Relaxed structures from a DFT study of Co(CO)3(NO) adsorbed on bare NiAl(110)

They can include metastable forms and reference structures, such as a clean host or a free molecule. Learned potentials proposed many of the starting structures, and made any amorphous part.

A slab (Al32C3CoNNi32O4), relaxed in r2SCAN+rVV10 with the first 32 atoms held:
73
Lattice="11.4299 0 0 -5.7149 8.0822 0 0 0 27" pbc="T T F"
Al 1.429 0 5
Al 4.286 0 5
Al 7.144 0 5
Al 10.001 0 5
Ni 0 2.021 5
Ni 2.857 2.021 5
Ni 5.715 2.021 5
Ni 8.572 2.021 5
Al -1.429 4.041 5
Al 1.429 4.041 5
Al 4.286 4.041 5
Al 7.144 4.041 5
Ni -2.857 6.062 5
Ni 0 6.062 5
Ni 2.857 6.062 5
Ni 5.715 6.062 5
Ni 0 0 7.021
Ni 2.857 0 7.021
Ni 5.715 0 7.021
Ni 8.572 0 7.021
Al -1.429 2.021 7.021
Al 1.429 2.021 7.021
Al 4.286 2.021 7.021
Al 7.144 2.021 7.021
Ni -2.857 4.041 7.021
Ni 0 4.041 7.021
Ni 2.857 4.041 7.021
Ni 5.715 4.041 7.021
Al -4.286 6.062 7.021
Al -1.429 6.062 7.021
Al 1.429 6.062 7.021
Al 4.286 6.062 7.021
Al 7.244 4.052 8.941
Al 4.296 0.023 9.016
Ni -0.026 1.99 9.001
Ni 8.577 1.994 9.032
Al 1.382 4.037 9.02
Ni -0.013 6.085 9.003
Al -4.294 8.075 9.032
Al 1.425 8.075 9.032
Al 4.274 8.05 9.014
Ni 2.85 2.022 9.064
Ni 5.728 2.056 9.066
Al -1.442 4.039 9.063
Al 4.242 4.036 9.074
Ni 2.853 6.033 9.095
Ni 5.722 6.033 9.073
Ni -2.851 6.08 9.051
Ni 5.946 3.953 10.769
Ni 2.887 0.042 10.925
Ni 5.704 0.036 10.945
Ni 5.677 8.028 10.916
Ni 2.853 8.054 10.946
Ni -0.056 4.028 10.956
Ni 2.535 3.998 11.03
Al 1.327 1.939 11.145
Al 10.006 1.963 11.117
Al -1.397 6.115 11.116
Al 4.273 2.033 11.211
Al 7.187 1.965 11.188
Ni -2.79 4.052 11.17
Al -4.237 6.13 11.182
Al 1.366 6.089 11.166
Al 4.265 6.051 11.217
N 4.936 4.543 12.208
O 3.936 3.484 12.359
Co 6.772 4.296 12.981
C -2.815 4.011 13.125
O -1.972 3.876 13.922
C 6.775 5.746 13.977
C 6.364 2.991 14.121
O -4.663 6.611 14.725
O 6.099 2.233 14.931

A slab (Al32C3CoNNi32O4), relaxed in r2SCAN+rVV10 with the first 32 atoms held:
73
Lattice="11.4299 0 0 -5.7149 8.0822 0 0 0 27" pbc="T T F"
Al 1.429 0 5
Al 4.286 0 5
Al 7.144 0 5
Al 10.001 0 5
Ni 0 2.021 5
Ni 2.857 2.021 5
Ni 5.715 2.021 5
Ni 8.572 2.021 5
Al -1.429 4.041 5
Al 1.429 4.041 5
Al 4.286 4.041 5
Al 7.144 4.041 5
Ni -2.857 6.062 5
Ni 0 6.062 5
Ni 2.857 6.062 5
Ni 5.715 6.062 5
Ni 0 0 7.021
Ni 2.857 0 7.021
Ni 5.715 0 7.021
Ni 8.572 0 7.021
Al -1.429 2.021 7.021
Al 1.429 2.021 7.021
Al 4.286 2.021 7.021
Al 7.144 2.021 7.021
Ni -2.857 4.041 7.021
Ni 0 4.041 7.021
Ni 2.857 4.041 7.021
Ni 5.715 4.041 7.021
Al -4.286 6.062 7.021
Al -1.429 6.062 7.021
Al 1.429 6.062 7.021
Al 4.286 6.062 7.021
Al 1.421 0.015 9.012
Al 4.282 0.006 9.013
Al 7.155 0.007 9.016
Al 10 0.007 9.005
Ni 5.71 2.028 9.044
Ni 8.568 2.034 9.001
Al 7.15 4.045 9.001
Ni -2.871 6.058 8.99
Ni 2.856 6.052 9.037
Ni 5.73 6.079 8.997
Ni 2.875 2.041 9.105
Ni -0.001 2.057 9.064
Al 1.4 4.046 9.062
Al -1.423 4.055 9.067
Al 4.3 4.05 9.055
Ni 0 6.055 9.051
Ni 5.733 0.003 10.895
Ni 8.597 0.027 10.915
Ni 5.817 4.058 10.91
Ni 8.522 4.057 10.926
Ni 2.844 4.164 10.944
Ni -2.874 8.047 10.869
Ni 5.681 8.08 10.922
Al 1.383 1.925 11.136
Al 9.962 2.014 11.106
Al -1.481 6.12 11.104
Al 1.439 6.14 11.135
Al 4.316 6.083 11.124
Al 7.161 2.011 11.159
Ni -0.148 4.101 11.19
Al -4.293 6.09 11.159
Al 4.366 1.974 11.271
N 2.412 2.983 12.327
O 3.569 2.369 12.847
C -0.197 3.876 13.066
Co 1.635 4.502 13.092
C 1.24 6.099 13.738
O -0.924 3.578 13.931
O 1.023 7.045 14.348
C 2.212 4.01 14.681
O 2.583 3.7 15.711

A slab (Al32C3CoNNi32O4), relaxed in r2SCAN+rVV10 with the first 32 atoms held:
73
Lattice="11.4299 0 0 -5.7149 8.0822 0 0 0 27" pbc="T T F"
Al 1.429 0 5
Al 4.286 0 5
Al 7.144 0 5
Al 10.001 0 5
Ni 0 2.021 5
Ni 2.857 2.021 5
Ni 5.715 2.021 5
Ni 8.572 2.021 5
Al -1.429 4.041 5
Al 1.429 4.041 5
Al 4.286 4.041 5
Al 7.144 4.041 5
Ni -2.857 6.062 5
Ni 0 6.062 5
Ni 2.857 6.062 5
Ni 5.715 6.062 5
Ni 0 0 7.021
Ni 2.857 0 7.021
Ni 5.715 0 7.021
Ni 8.572 0 7.021
Al -1.429 2.021 7.021
Al 1.429 2.021 7.021
Al 4.286 2.021 7.021
Al 7.144 2.021 7.021
Ni -2.857 4.041 7.021
Ni 0 4.041 7.021
Ni 2.857 4.041 7.021
Ni 5.715 4.041 7.021
Al -4.286 6.062 7.021
Al -1.429 6.062 7.021
Al 1.429 6.062 7.021
Al 4.286 6.062 7.021
Al 1.345 8.057 8.927
Al 1.465 0.013 9.011
Al 4.291 0.012 9.04
Ni 5.722 2.034 9.039
Ni 2.881 2.06 8.996
Al -1.447 4.018 9.016
Al 1.437 4.052 9.023
Al 4.31 4.068 9.008
Al 7.144 4.06 9.03
Ni -2.833 6.051 9.042
Al 10.041 0.016 9.08
Ni 0.003 2.021 9.061
Ni 8.556 1.994 9.064
Ni -0.046 6.039 9.095
Ni 2.871 6.088 9.055
Ni 5.719 6.102 9.096
Ni 8.338 0.119 10.784
Ni 2.901 0.028 10.925
Ni -0.04 4.006 10.902
Ni 8.58 4.025 10.946
Ni 2.925 4.094 10.903
Ni 0.32 0.069 11.039
Ni 5.679 0.053 11.048
Ni 5.712 4.093 10.95
Al 1.531 2.122 11.137
Al 4.285 2.081 11.141
Al 1.427 5.977 11.101
Al -1.425 2.025 11.229
Al 7.096 2.111 11.182
Al -4.235 6.054 11.165
Al 4.307 6.098 11.22
Al -1.48 6.008 11.312
N 3.631 7.593 12.218
O 10.345 0.578 12.376
C -0.01 7.31 12.74
Co 1.744 7.68 12.992
O -0.914 6.57 13.148
C 7.518 1.01 14.095
C 2.013 6.324 14.062
O 2.182 5.477 14.808
O 7.509 1.814 14.906

A slab (Al32C3CoNNi32O4), relaxed in rev-vdW-DF2 with the first 32 atoms held:
73
Lattice="11.5225 0 0 -5.7612 8.1476 0 0 0 27.2187" pbc="T T F"
Al 1.441 0 5.04
Al 4.321 0 5.04
Al 7.202 0 5.04
Al 10.082 0 5.04
Ni 0 2.037 5.04
Ni 2.88 2.037 5.04
Ni 5.761 2.037 5.04
Ni 8.641 2.037 5.04
Al -1.441 4.074 5.04
Al 1.441 4.074 5.04
Al 4.321 4.074 5.04
Al 7.202 4.074 5.04
Ni -2.88 6.111 5.04
Ni 0 6.111 5.04
Ni 2.88 6.111 5.04
Ni 5.761 6.111 5.04
Ni 0 0 7.078
Ni 2.88 0 7.078
Ni 5.761 0 7.078
Ni 8.641 0 7.078
Al -1.441 2.037 7.078
Al 1.441 2.037 7.078
Al 4.321 2.037 7.078
Al 7.202 2.037 7.078
Ni -2.88 4.074 7.078
Ni 0 4.074 7.078
Ni 2.88 4.074 7.078
Ni 5.761 4.074 7.078
Al -4.321 6.111 7.078
Al -1.441 6.111 7.078
Al 1.441 6.111 7.078
Al 4.321 6.111 7.078
Al 1.429 0.014 9.083
Al 4.318 0.006 9.085
Al 7.215 0.009 9.088
Al 10.081 0.007 9.079
Ni 5.757 2.044 9.113
Ni -0.001 2.079 9.141
Ni 8.64 2.051 9.069
Al -1.435 4.09 9.142
Al 1.41 4.078 9.142
Al 4.337 4.082 9.127
Al 7.208 4.079 9.075
Ni -2.893 6.108 9.058
Ni 0.001 6.102 9.127
Ni 2.879 6.1 9.109
Ni 5.777 6.129 9.064
Ni 2.897 2.058 9.186
Ni 5.785 0.001 10.983
Ni 8.667 0.027 11.006
Ni 5.864 4.088 11.001
Ni 8.59 4.087 11.017
Ni 2.877 4.212 11.027
Ni -2.901 8.105 10.953
Ni 5.724 8.142 11.016
Al 1.389 1.934 11.235
Al 10.04 2.028 11.209
Al 4.357 6.133 11.225
Al -1.495 6.171 11.206
Al 1.448 6.189 11.232
Al 7.219 2.028 11.264
Ni -0.165 4.133 11.289
Al -4.328 6.135 11.263
Al 4.408 1.98 11.368
N 2.431 3.011 12.413
O 3.586 2.383 12.945
C -0.201 3.936 13.184
Co 1.647 4.54 13.191
C 1.291 6.159 13.829
O -0.938 3.656 14.057
O 1.1 7.115 14.449
C 2.22 4.044 14.792
O 2.589 3.74 15.834

A slab (Al32C3CoNNi32O4), relaxed in vdW-DF2 with the first 32 atoms held:
73
Lattice="11.7522 0 0 -5.8761 8.3101 0 0 0 27.7614" pbc="T T F"
Al 1.469 0 5.141
Al 4.407 0 5.141
Al 7.346 0 5.141
Al 10.283 0 5.141
Ni 0 2.078 5.141
Ni 2.938 2.078 5.141
Ni 5.876 2.078 5.141
Ni 8.814 2.078 5.141
Al -1.469 4.155 5.141
Al 1.469 4.155 5.141
Al 4.407 4.155 5.141
Al 7.346 4.155 5.141
Ni -2.938 6.233 5.141
Ni 0 6.233 5.141
Ni 2.938 6.233 5.141
Ni 5.876 6.233 5.141
Ni 0 0 7.219
Ni 2.938 0 7.219
Ni 5.876 0 7.219
Ni 8.814 0 7.219
Al -1.469 2.078 7.219
Al 1.469 2.078 7.219
Al 4.407 2.078 7.219
Al 7.346 2.078 7.219
Ni -2.938 4.155 7.219
Ni 0 4.155 7.219
Ni 2.938 4.155 7.219
Ni 5.876 4.155 7.219
Al -4.407 6.233 7.219
Al -1.469 6.233 7.219
Al 1.469 6.233 7.219
Al 4.407 6.233 7.219
Ni 8.814 2.094 9.235
Ni -2.948 6.224 9.223
Ni 5.892 6.252 9.227
Al 1.454 0.011 9.261
Al 4.405 0.006 9.277
Al 7.361 0.013 9.272
Al 10.283 0.012 9.267
Ni 0.013 2.127 9.325
Ni 5.862 2.086 9.286
Al -1.458 4.17 9.346
Al 1.436 4.161 9.341
Al 4.42 4.162 9.321
Al 7.352 4.159 9.258
Ni 0.002 6.22 9.302
Ni 2.936 6.225 9.283
Ni 2.953 2.096 9.365
Ni 8.836 0.029 11.241
Ni 5.989 4.165 11.227
Ni -2.98 8.246 11.17
Ni 0.042 8.301 11.219
Ni 8.747 4.161 11.251
Ni 2.938 4.36 11.258
Ni 5.841 8.304 11.251
Al 10.237 2.066 11.431
Al -1.54 6.306 11.429
Al 4.468 6.269 11.446
Al 1.422 1.94 11.471
Al 7.366 2.065 11.506
Al 7.332 6.249 11.504
Al 1.469 6.311 11.464
Al 4.535 1.981 11.623
Ni -0.232 4.244 11.591
N 2.437 3.084 12.614
O 3.643 2.404 13.145
C -0.229 4.07 13.54
Co 1.706 4.605 13.553
C 1.444 6.261 14.247
O -0.974 3.84 14.419
O 1.329 7.246 14.84
C 2.285 3.954 15.155
O 2.65 3.557 16.167
